Relaxed surfaces of Hf2V3Co (R-3m)

Miller indices refer to the conventional cell with roughly a = 5.1 Å, c = 12.5 Å. A slab's termination, or an adsorbate's site, needn't be the most stable one. Unless it was free, the lattice is the bulk crystal's, which may come from another functional.

A (02-21) slab with CO added as an adsorbate (1 C, 8 Co, 16 Hf, 1 O and 24 V atoms), relaxed in RPBE with the first 27 atoms held:
50
Lattice="8.8748 0 0 2.9948 9.8664 0 0 0 23.7913" pbc="T T F"
Co 3.067 9.849 6.672
Hf 5.877 3.569 7.182
Hf 7.423 8.55 7.157
V 2.251 0.632 7.458
V 6.749 0.645 7.476
V 2.992 3.204 7.496
V 3.715 5.529 7.494
V 8.125 5.612 7.507
V 4.515 8.105 7.452
Hf 8.873 2.662 7.667
Hf 10.39 7.652 7.664
Co 4.433 1.352 8.437
Co 5.892 6.292 8.418
Hf 8.868 0.004 9.306
Hf 10.334 4.943 9.295
V 6.661 2.04 9.504
V 2.201 2.052 9.534
V 7.404 4.468 9.48
V 3.663 6.944 9.533
V 8.165 6.968 9.478
V 8.896 9.404 9.499
Hf 4.439 4.043 9.844
Hf 5.941 8.969 9.814
Co 8.873 2.68 10.647
Co 10.374 7.641 10.644
Hf 5.933 6.278 11.447
Hf 4.431 1.352 11.477
V 8.148 8.28 11.738
V 1.465 0.897 11.829
V 2.213 3.357 11.785
V 6.705 3.387 11.761
V 2.982 5.838 11.832
V 3.685 8.267 11.805
Hf 8.937 5.39 11.913
Hf 7.374 0.453 12.013
Co 4.445 4.04 12.895
Co 5.94 8.954 12.86
Hf 8.85 2.78 13.656
Hf 10.305 7.572 13.739
V 5.82 2.294 13.819
V 7.439 6.99 13.844
V 8.082 9.663 13.822
V 2.102 4.701 13.902
V 6.826 4.851 13.909
V 3.594 9.67 13.85
Hf 2.941 1.797 14.135
Hf 4.53 6.757 14.086
C 8.919 5.377 14.25
Co 7.249 0.41 14.571
O 9.963 5.904 15.124

A (02-21) slab with CO added as an adsorbate (1 C, 8 Co, 16 Hf, 1 O and 24 V atoms), relaxed in RPBE with the first 27 atoms held:
50
Lattice="8.8748 0 0 2.9948 9.8664 0 0 0 23.7913" pbc="T T F"
Co 3.067 9.849 6.672
Hf 5.877 3.569 7.182
Hf 7.423 8.55 7.157
V 2.251 0.632 7.458
V 6.749 0.645 7.476
V 2.992 3.204 7.496
V 3.715 5.529 7.494
V 8.125 5.612 7.507
V 4.515 8.105 7.452
Hf 8.873 2.662 7.667
Hf 10.39 7.652 7.664
Co 4.433 1.352 8.437
Co 5.892 6.292 8.418
Hf 8.868 0.004 9.306
Hf 10.334 4.943 9.295
V 6.661 2.04 9.504
V 2.201 2.052 9.534
V 7.404 4.468 9.48
V 3.663 6.944 9.533
V 8.165 6.968 9.478
V 8.896 9.404 9.499
Hf 4.439 4.043 9.844
Hf 5.941 8.969 9.814
Co 8.873 2.68 10.647
Co 10.374 7.641 10.644
Hf 5.933 6.278 11.447
Hf 4.431 1.352 11.477
V 6.701 3.358 11.73
V 8.181 8.288 11.725
V 1.474 0.915 11.815
V 2.206 3.365 11.809
V 2.966 5.837 11.8
V 3.722 8.285 11.807
Hf 7.388 0.45 12.002
Hf 8.898 5.381 11.951
Co 4.479 4.05 12.883
Co 5.958 8.945 12.869
Hf 8.858 2.73 13.648
Hf 10.337 7.605 13.641
V 5.851 2.287 13.8
V 8.09 9.648 13.799
V 2.121 4.747 13.852
V 6.791 4.847 13.934
V 7.44 6.997 13.931
V 3.615 9.67 13.853
Hf 2.966 1.796 14.131
Hf 4.475 6.713 14.095
C 9.008 5.345 14.272
Co 7.307 0.462 14.574
O 8.099 5.63 15.299

A (02-21) slab (8 Co, 16 Hf and 24 V atoms), relaxed in RPBE with the first 27 atoms held:
48
Lattice="8.8748 0 0 2.9948 9.8664 0 0 0 23.7913" pbc="T T F"
Co 3.067 9.849 6.672
Hf 5.877 3.569 7.182
Hf 7.423 8.55 7.157
V 2.251 0.632 7.458
V 6.749 0.645 7.476
V 2.992 3.204 7.496
V 3.715 5.529 7.494
V 8.125 5.612 7.507
V 4.515 8.105 7.452
Hf 8.873 2.662 7.667
Hf 10.39 7.652 7.664
Co 4.433 1.352 8.437
Co 5.892 6.292 8.418
Hf 8.868 0.004 9.306
Hf 10.334 4.943 9.295
V 6.661 2.04 9.504
V 2.201 2.052 9.534
V 7.404 4.468 9.48
V 3.663 6.944 9.533
V 8.165 6.968 9.478
V 8.896 9.404 9.499
Hf 4.439 4.043 9.844
Hf 5.941 8.969 9.814
Co 8.873 2.68 10.647
Co 10.374 7.641 10.644
Hf 5.933 6.278 11.447
Hf 4.431 1.352 11.477
V 1.475 0.918 11.791
V 2.207 3.353 11.813
V 6.711 3.376 11.758
V 2.97 5.853 11.813
V 3.712 8.282 11.788
V 8.171 8.269 11.757
Hf 7.384 0.45 11.986
Hf 8.913 5.378 11.996
Co 4.48 4.03 12.873
Co 5.939 8.97 12.856
Hf 8.855 2.667 13.629
Hf 10.373 7.66 13.623
V 5.855 2.219 13.839
V 2.241 4.711 13.784
V 6.66 4.791 13.799
V 7.379 7.116 13.795
V 3.625 9.675 13.815
V 8.121 9.69 13.832
Hf 2.949 1.774 14.134
Hf 4.494 6.748 14.111
Co 7.306 0.475 14.618

A (11-23) slab with CO added as an adsorbate (1 C, 8 Co, 16 Hf, 1 O and 24 V atoms), relaxed in RPBE with the first 27 atoms held:
50
Lattice="5.1318 0 0 0.0474 17.0915 0 0 0 23.7765" pbc="T T F"
V 3.838 2.014 6.523
Hf 3.849 6.472 7.126
Hf 1.306 15.158 7.163
V 0.232 3.827 7.417
V 2.477 12.529 7.379
V 3.989 16.847 7.429
V 1.277 8.1 7.477
Co 2.81 3.779 7.602
Hf 3.915 9.693 7.606
Co 0.191 12.496 7.615
Hf 1.339 1.163 7.731
V 3.877 14.43 8.448
V 1.327 5.76 8.452
Hf 1.336 10.488 9.195
Hf 3.941 1.908 9.376
V 2.611 7.742 9.419
V 3.875 12.032 9.4
Co 5.152 7.748 9.461
V 1.342 3.46 9.643
V 0.095 16.312 9.562
Co 2.64 16.321 9.601
Hf 3.926 5.014 9.826
Hf 1.363 13.604 9.828
V 3.878 9.723 10.536
V 1.348 1.133 10.74
Hf 3.911 14.345 11.449
Hf 1.301 5.843 11.451
V 3.884 7.391 11.608
V 0.049 11.628 11.71
Co 2.636 11.627 11.682
Co 0.063 3.092 11.849
V 1.417 15.924 11.838
V 2.62 3.119 11.861
Hf 1.286 8.936 11.897
Hf 3.899 0.376 12.054
V 3.896 5.062 12.809
V 1.406 13.537 12.847
Hf 3.892 9.659 13.544
Co 0.042 15.37 13.628
Co 2.406 7.048 13.663
Hf 1.319 1.102 13.789
V 1.293 11.088 13.815
V 3.87 2.622 13.907
V 4.941 6.998 13.853
V 2.974 15.647 13.953
Hf 3.968 12.753 14.098
Hf 1.4 4.393 14.157
C 3.564 0.717 14.38
V 1.394 8.769 14.747
O 2.744 17.086 15.238

A (11-23) slab with CO added as an adsorbate (1 C, 8 Co, 16 Hf, 1 O and 24 V atoms), relaxed in RPBE with the first 27 atoms held:
50
Lattice="5.1318 0 0 0.0474 17.0915 0 0 0 23.7765" pbc="T T F"
V 3.838 2.014 6.523
Hf 3.849 6.472 7.126
Hf 1.306 15.158 7.163
V 0.232 3.827 7.417
V 2.477 12.529 7.379
V 3.989 16.847 7.429
V 1.277 8.1 7.477
Co 2.81 3.779 7.602
Hf 3.915 9.693 7.606
Co 0.191 12.496 7.615
Hf 1.339 1.163 7.731
V 3.877 14.43 8.448
V 1.327 5.76 8.452
Hf 1.336 10.488 9.195
Hf 3.941 1.908 9.376
V 2.611 7.742 9.419
V 3.875 12.032 9.4
Co 5.152 7.748 9.461
V 1.342 3.46 9.643
V 0.095 16.312 9.562
Co 2.64 16.321 9.601
Hf 3.926 5.014 9.826
Hf 1.363 13.604 9.828
V 3.878 9.723 10.536
V 1.348 1.133 10.74
Hf 3.911 14.345 11.449
Hf 1.301 5.843 11.451
V 3.897 7.392 11.614
V 0.083 11.645 11.707
Co 2.654 11.609 11.663
Co 0.08 3.102 11.823
V 2.618 3.108 11.868
Hf 1.306 8.949 11.914
V 1.417 15.932 11.861
Hf 3.888 0.374 12.079
V 3.916 5.081 12.825
V 1.343 13.513 12.766
Hf 3.928 9.647 13.548
Co 5.098 15.517 13.56
Hf 1.331 1.142 13.673
Co 2.459 7.022 13.664
V 3.959 2.733 13.814
V 4.993 7.007 13.875
V 1.379 11.144 13.961
V 2.813 15.43 13.988
Hf 1.396 4.383 14.154
Hf 4.003 12.741 14.158
V 1.43 8.65 14.777
C 1.731 12.791 14.819
O 2.359 13.91 15.266

A (11-23) slab with CO added as an adsorbate (1 C, 8 Co, 16 Hf, 1 O and 24 V atoms), relaxed in RPBE with the first 27 atoms held:
50
Lattice="5.1318 0 0 0.0474 17.0915 0 0 0 23.7765" pbc="T T F"
V 3.838 2.014 6.523
Hf 3.849 6.472 7.126
Hf 1.306 15.158 7.163
V 0.232 3.827 7.417
V 2.477 12.529 7.379
V 3.989 16.847 7.429
V 1.277 8.1 7.477
Co 2.81 3.779 7.602
Hf 3.915 9.693 7.606
Co 0.191 12.496 7.615
Hf 1.339 1.163 7.731
V 3.877 14.43 8.448
V 1.327 5.76 8.452
Hf 1.336 10.488 9.195
Hf 3.941 1.908 9.376
V 2.611 7.742 9.419
V 3.875 12.032 9.4
Co 5.152 7.748 9.461
V 1.342 3.46 9.643
V 0.095 16.312 9.562
Co 2.64 16.321 9.601
Hf 3.926 5.014 9.826
Hf 1.363 13.604 9.828
V 3.878 9.723 10.536
V 1.348 1.133 10.74
Hf 3.911 14.345 11.449
Hf 1.301 5.843 11.451
V 3.903 7.393 11.63
Co 2.638 11.593 11.652
V 5.152 11.636 11.707
Co 0.08 3.094 11.815
V 1.328 15.918 11.807
V 2.632 3.105 11.866
Hf 1.316 8.962 11.923
Hf 3.852 0.351 12.115
V 1.41 13.484 12.732
V 3.911 5.08 12.822
Hf 3.958 9.672 13.567
Co 5.016 15.576 13.593
Hf 1.296 1.144 13.67
Co 2.462 7.064 13.674
V 3.946 2.735 13.818
V 5.01 7.021 13.87
V 1.441 11.172 13.911
Hf 1.387 4.373 14.144
V 2.326 15.099 14.139
Hf 4.07 12.793 14.197
C 1.76 12.999 14.72
V 1.466 8.745 14.783
O 2.523 13.8 15.587

A (11-23) slab (8 Co, 16 Hf and 24 V atoms), relaxed in RPBE with the first 27 atoms held:
48
Lattice="5.1318 0 0 0.0474 17.0915 0 0 0 23.7765" pbc="T T F"
V 3.838 2.014 6.523
Hf 3.849 6.472 7.126
Hf 1.306 15.158 7.163
V 0.232 3.827 7.417
V 2.477 12.529 7.379
V 3.989 16.847 7.429
V 1.277 8.1 7.477
Co 2.81 3.779 7.602
Hf 3.915 9.693 7.606
Co 0.191 12.496 7.615
Hf 1.339 1.163 7.731
V 3.877 14.43 8.448
V 1.327 5.76 8.452
Hf 1.336 10.488 9.195
Hf 3.941 1.908 9.376
V 2.611 7.742 9.419
V 3.875 12.032 9.4
Co 5.152 7.748 9.461
V 1.342 3.46 9.643
V 0.095 16.312 9.562
Co 2.64 16.321 9.601
Hf 3.926 5.014 9.826
Hf 1.363 13.604 9.828
V 3.878 9.723 10.536
V 1.348 1.133 10.74
Hf 3.911 14.345 11.449
Hf 1.301 5.843 11.451
V 3.884 7.397 11.633
V 0.05 11.637 11.714
Co 2.634 11.629 11.675
Co 0.078 3.109 11.813
V 2.619 3.115 11.856
Hf 1.287 8.948 11.9
V 1.401 15.916 11.877
Hf 3.894 0.369 12.081
V 3.897 5.098 12.826
V 1.398 13.522 12.829
Hf 3.888 9.693 13.544
Hf 1.314 1.166 13.673
Co 2.42 7.079 13.675
Co 5.081 15.452 13.663
V 3.95 2.76 13.8
V 1.284 11.1 13.847
V 5.006 7.032 13.86
V 2.799 15.421 13.901
Hf 1.377 4.382 14.149
Hf 3.967 12.79 14.114
V 1.386 8.84 14.753
